Relaxed structures from a DFT study of a free-standing (101) film of 6 cation layers cut from rutile (P42/mnm) TiO2; 2×1 cell, with 2 HCl taken up on each face per 50 Å² cell

They can include metastable forms, forms that only their symmetry keeps from distorting, and reference structures, such as a clean host or a free molecule. Many lattices were held, and may come from another functional. Learned potentials proposed many of the starting structures, and made any amorphous part.

A film (4 Cl, 4 H, 48 O and 24 Ti atoms), relaxed in r2SCAN+rVV10:
80
Lattice="9.1678 0 0 0 5.4515 0 0 0 30.9" pbc="T T F"
Cl 5.589 2.613 7.011
Cl 1.289 5.343 7.014
H 7.272 3.292 7.846
H 8.777 0.568 7.853
O 8.178 1.044 8.48
O 7.871 3.77 8.471
O 3.708 0.859 8.638
O 3.167 3.585 8.641
Ti 4.506 2.379 9.031
Ti 2.369 5.106 9.037
Ti 9.088 2.497 9.486
Ti 6.962 5.215 9.484
O 1.368 1.378 9.969
O 6.042 1.351 9.976
O 0.834 4.084 9.98
O 5.512 4.097 9.964
O 3.749 2.486 10.989
O 8.257 2.583 11.035
O 3.126 5.216 10.988
O 7.783 5.306 11.039
Ti 2.325 1.37 11.613
Ti 4.526 4.086 11.593
Ti 6.714 1.448 11.792
Ti 0.176 4.177 11.809
O 5.44 0.233 12.457
O 0.901 0.266 12.5
O 1.436 2.959 12.461
O 5.979 2.989 12.499
O 3.698 4.141 13.446
O 3.176 1.418 13.455
O 7.744 1.435 13.452
O 8.304 4.161 13.464
Ti 4.526 0.215 14.17
Ti 2.343 2.947 14.23
Ti 6.932 3.003 14.226
Ti 9.126 0.286 14.282
O 0.885 1.84 14.962
O 5.482 1.82 14.952
O 1.402 4.559 14.963
O 5.985 4.553 14.951
O 3.698 0.306 15.938
O 8.269 0.325 15.947
O 3.182 3.038 15.937
O 7.765 3.044 15.948
Ti 4.624 1.866 16.616
Ti 0.053 1.938 16.729
Ti 6.819 4.6 16.671
Ti 2.24 4.658 16.673
O 1.406 0.728 17.445
O 6.007 0.711 17.448
O 5.447 3.436 17.437
O 0.885 3.456 17.454
O 3.682 1.879 18.4
O 8.31 1.912 18.444
O 3.147 4.638 18.438
O 7.772 4.608 18.401
Ti 7.037 0.697 19.108
Ti 4.408 3.419 19.09
Ti 2.258 0.776 19.288
Ti 0.056 3.511 19.308
O 5.968 2.291 19.862
O 1.457 2.381 19.913
O 5.494 5.013 19.865
O 0.834 5.11 19.912
O 3.215 0.767 20.932
O 7.709 0.794 20.924
O 3.749 3.512 20.92
O 8.239 3.5 20.937
Ti 6.789 2.38 21.416
Ti 4.663 5.098 21.414
Ti 2.214 2.491 21.864
Ti 0.078 5.218 21.87
O 0.875 1.287 22.262
O 1.417 4.012 22.26
O 5.574 1.099 22.421
O 5.879 3.825 22.43
H 4.974 1.575 23.047
H 6.478 4.303 23.054
Cl 3.294 2.249 23.886
Cl 8.162 4.982 23.889

A film (4 Cl, 4 H, 48 O and 24 Ti atoms), relaxed in r2SCAN+rVV10:
80
Lattice="9.1678 0 0 0 5.4515 0 0 0 30.8" pbc="T T F"
Cl 5.594 2.742 6.986
Cl 1.337 5.332 6.98
H 3.675 0.899 7.466
H 8.799 0.571 7.777
O 3.764 0.861 8.429
O 8.171 1.036 8.381
O 7.935 3.819 8.515
O 3.193 3.587 8.583
Ti 4.642 2.536 9.012
Ti 2.314 5.031 9.093
Ti 8.967 2.546 9.347
Ti 7.01 5.13 9.341
O 1.383 1.393 9.872
O 6.031 1.365 9.911
O 5.507 4.08 9.893
O 0.903 4.063 9.951
O 3.743 2.525 10.911
O 3.182 5.276 10.856
O 7.797 5.298 10.946
O 8.247 2.585 10.962
Ti 2.269 1.422 11.477
Ti 4.513 4.084 11.61
Ti 6.72 1.418 11.661
Ti 0.144 4.174 11.761
O 5.457 0.224 12.395
O 0.921 0.253 12.416
O 1.427 2.949 12.398
O 5.979 2.975 12.42
O 3.195 1.432 13.39
O 7.762 1.439 13.381
O 3.688 4.158 13.357
O 8.302 4.167 13.397
Ti 4.521 0.27 14.103
Ti 6.919 2.985 14.136
Ti 9.122 0.307 14.201
Ti 2.336 2.93 14.171
O 0.894 1.84 14.895
O 5.489 1.814 14.882
O 5.983 4.543 14.88
O 1.408 4.56 14.891
O 3.702 0.31 15.87
O 8.274 0.322 15.872
O 3.191 3.042 15.861
O 7.767 3.039 15.872
Ti 4.631 1.859 16.577
Ti 6.823 4.589 16.572
Ti 2.238 4.656 16.587
Ti 0.045 1.936 16.671
O 1.407 0.727 17.374
O 6.011 0.709 17.374
O 5.45 3.435 17.368
O 0.888 3.453 17.381
O 3.686 1.879 18.325
O 7.777 4.604 18.329
O 8.311 1.91 18.373
O 3.149 4.638 18.369
Ti 7.037 0.682 19.035
Ti 4.408 3.429 19.021
Ti 2.253 0.773 19.213
Ti 0.055 3.513 19.236
O 5.968 2.288 19.79
O 1.46 2.381 19.84
O 5.494 5.013 19.792
O 0.835 5.111 19.841
O 3.75 3.514 20.85
O 3.217 0.768 20.859
O 7.71 0.789 20.851
O 8.242 3.497 20.864
Ti 6.79 2.378 21.341
Ti 4.662 5.101 21.345
Ti 2.214 2.489 21.789
Ti 0.076 5.217 21.8
O 0.875 1.286 22.19
O 1.416 4.011 22.187
O 5.575 1.099 22.351
O 5.881 3.825 22.354
H 4.975 1.577 22.975
H 6.48 4.301 22.98
Cl 3.295 2.253 23.813
Cl 8.162 4.981 23.82

A film (4 Cl, 4 H, 48 O and 24 Ti atoms), relaxed in r2SCAN+rVV10:
80
Lattice="9.1678 0 0 0 5.4515 0 0 0 30.9" pbc="T T F"
Cl 0.968 2.494 7.022
Cl 5.553 2.491 7.02
H 2.545 3.27 7.849
H 7.132 3.267 7.846
O 3.152 3.72 8.495
O 7.738 3.721 8.491
O 3.523 0.998 8.574
O 8.111 0.998 8.584
Ti 4.526 2.347 9.103
Ti 9.115 2.35 9.109
Ti 2.393 5.237 9.415
Ti 6.978 5.23 9.413
O 0.836 4.125 9.929
O 5.421 4.117 9.923
O 1.344 1.339 9.989
O 5.927 1.334 9.984
O 3.665 2.561 10.956
O 8.25 2.568 10.954
O 3.153 5.282 11.019
O 7.733 5.279 11.022
Ti 0.081 4.099 11.634
Ti 4.636 4.06 11.613
Ti 6.858 1.506 11.73
Ti 2.235 1.488 11.765
O 0.869 0.237 12.456
O 5.454 0.235 12.451
O 1.384 2.981 12.468
O 5.972 2.978 12.466
O 3.161 1.443 13.44
O 7.749 1.445 13.428
O 3.685 4.157 13.437
O 8.273 4.161 13.447
Ti 4.576 0.23 14.106
Ti 9.143 0.233 14.196
Ti 6.943 3.005 14.242
Ti 2.351 3.016 14.289
O 0.889 1.839 14.944
O 5.479 1.826 14.932
O 5.979 4.55 14.94
O 1.401 4.564 14.953
O 3.691 0.318 15.93
O 8.271 0.324 15.92
O 3.187 3.049 15.938
O 7.763 3.044 15.933
Ti 4.638 1.838 16.613
Ti 0.073 1.92 16.669
Ti 6.846 4.629 16.653
Ti 2.268 4.693 16.707
O 1.407 0.736 17.441
O 6.013 0.718 17.433
O 5.453 3.44 17.423
O 0.887 3.457 17.433
O 3.69 1.882 18.391
O 8.318 1.916 18.427
O 3.154 4.643 18.43
O 7.779 4.614 18.381
Ti 7.067 0.711 19.105
Ti 4.444 3.417 19.064
Ti 2.265 0.79 19.304
Ti 0.068 3.508 19.263
O 5.982 2.295 19.847
O 1.467 2.39 19.902
O 5.508 5.019 19.85
O 0.843 5.112 19.896
O 3.226 0.773 20.925
O 7.722 0.801 20.91
O 3.762 3.516 20.909
O 8.249 3.505 20.916
Ti 6.807 2.396 21.404
Ti 4.679 5.095 21.399
Ti 0.092 5.22 21.85
Ti 2.231 2.5 21.858
O 0.889 1.291 22.241
O 1.43 4.019 22.252
O 5.587 1.106 22.402
O 5.894 3.832 22.421
H 4.991 1.577 23.032
H 6.496 4.315 23.04
Cl 3.304 2.252 23.88
Cl 8.175 4.992 23.872
